Relaxed structures: In0.3125Ga0.6875As/In0.3125Al0.6875As on In0.25Ga0.75As(001)

Each layer is strained to the substrate's lattice, and an alloy is one quasirandom cell.

A superlattice of the two layers (Al15As48Ga15In18), relaxed in r2SCAN:
96
Lattice="8.1459 0 0 0 8.1459 0 0 0 34.9347" pbc="T T T"
In 0.059 8.103 0.743
In 0.049 4.11 0.806
Ga 4.014 4.113 0.825
In 4.02 8.113 0.801
As 6.017 4.164 2.22
As 6.129 8.054 2.282
As 2.119 4.091 2.388
As 2.023 8.138 2.451
In 6.101 2.052 3.732
Ga 6.097 6.095 3.706
Ga 2.051 2.052 3.79
Ga 2.048 6.101 3.802
As 4.108 6.111 5.146
As 8.111 6.094 5.129
As 0.079 2.046 5.235
As 3.999 2.035 5.253
Ga 4.082 4.105 6.565
Ga 8.136 4.103 6.564
Ga 4.082 8.112 6.567
Ga 8.136 8.111 6.565
As 2.035 4.172 7.897
As 2.047 8.042 7.914
As 6.095 0.002 7.983
As 6.11 4.071 7.965
In 2.049 2.044 9.382
Ga 6.092 2.049 9.379
Ga 2.048 6.096 9.362
Ga 6.097 6.097 9.366
As 0.01 6.121 10.704
As 8.043 2.015 10.82
As 4.061 6.026 10.767
As 4.171 2.127 10.884
In -0.001 4.106 12.327
Ga 4.081 4.114 12.305
In 4.079 8.111 12.324
In 8.144 8.101 12.386
As 2.142 4.067 13.814
As 6.007 4.187 13.792
As 6.081 8.032 13.944
As 2.07 0.011 13.961
Ga 2.089 2.082 15.29
In 6.066 2.081 15.316
Ga 2.078 6.069 15.252
Ga 6.059 6.06 15.34
As 0.029 6.068 16.593
As 0.113 2.064 16.7
As 4.031 6.003 16.741
As 3.966 2.142 16.849
In 0.063 8.105 18.209
In 0.057 4.104 18.281
Al 4.017 4.105 18.29
In 4.019 8.113 18.268
As 6.016 4.17 19.688
As 6.131 8.055 19.751
As 2.133 4.091 19.863
As 2.023 8.139 19.925
In 6.102 2.055 21.207
Al 6.101 6.098 21.176
Al 2.048 2.052 21.251
Al 2.048 6.102 21.268
As 4.11 6.113 22.613
As 8.113 6.098 22.598
As 0.086 2.046 22.711
As 3.989 2.037 22.727
Al 4.087 4.106 24.033
Al 8.134 4.103 24.033
Al 4.086 8.116 24.035
Al 8.134 8.114 24.033
As 6.112 4.073 25.437
As 2.036 4.185 25.359
As 2.047 8.037 25.375
As 6.099 0.002 25.453
In 2.053 2.046 26.841
Al 6.097 2.047 26.846
Al 2.049 6.101 26.842
Al 6.098 6.101 26.84
As 4.065 6.016 28.234
As 0.009 6.124 28.173
As 8.046 2.017 28.286
As 4.177 2.13 28.348
In 0.002 4.106 29.801
Al 4.078 4.108 29.774
In 4.076 8.112 29.787
In 0.002 8.107 29.858
As 2.148 4.069 31.29
As 6.001 4.196 31.26
As 2.074 0.011 31.44
As 6.079 8.035 31.413
Al 2.075 6.069 32.723
Al 2.082 2.085 32.757
In 6.063 2.088 32.786
Al 6.063 6.064 32.809
As 0.027 6.074 34.049
As 0.112 2.062 34.166
As 4.032 6.007 34.201
As 3.958 2.144 34.317
